Relaxed point defects in RuB (I41md)

Each is one defect in a periodic cell, named by the atoms that it adds and removes. Nearby atoms may have rearranged, and its site needn't be the most stable one. Unless it was free, the lattice is the bulk crystal's, which may come from another functional.

One interstitial H atom (B18HRu18), relaxed in r2SCAN with the lattice free:
37
Lattice="0 -0.0034 -10.1391 -4.2613 -4.2431 15.2072 -4.2613 4.2431 -15.2072" pbc="T T T"
Ru -5.678 2.822 -20.239
B -4.257 2.827 -18.582
B -5.678 2.821 -16.057
Ru -4.26 4.233 -15.215
B -5.678 1.365 -13.559
B -2.825 1.401 -13.528
Ru -4.235 2.824 -12.719
H -5.678 2.564 -11.817
B -4.223 1.394 -10.965
B -7.084 0.015 -8.459
B -4.273 0.015 -8.459
B -1.417 0.029 -8.478
Ru -5.678 1.416 -7.603
Ru -2.839 1.409 -7.613
B -8.495 0 -5.904
B -5.678 -0.011 -5.92
B -2.862 0 -5.904
Ru -7.1 1.41 -5.082
Ru -4.257 1.41 -5.082
Ru -1.417 1.404 -5.079
B -5.678 -1.418 -3.375
B -2.838 -1.416 -3.375
Ru -7.102 0.001 -2.544
Ru -4.255 0.001 -2.544
Ru -1.417 0.002 -2.533
B -7.089 -1.423 -0.851
B -4.268 -1.423 -0.851
Ru -5.678 -0.001 -0.01
Ru -2.836 -0.01 -0.008
B -4.27 -2.842 1.679
Ru -5.678 -1.413 2.52
Ru -2.861 -1.419 2.489
B -5.678 -2.833 4.222
B -2.872 -2.849 4.242
Ru -7.092 -1.419 5.064
Ru -4.265 -1.419 5.064
Ru -4.257 -2.834 7.595
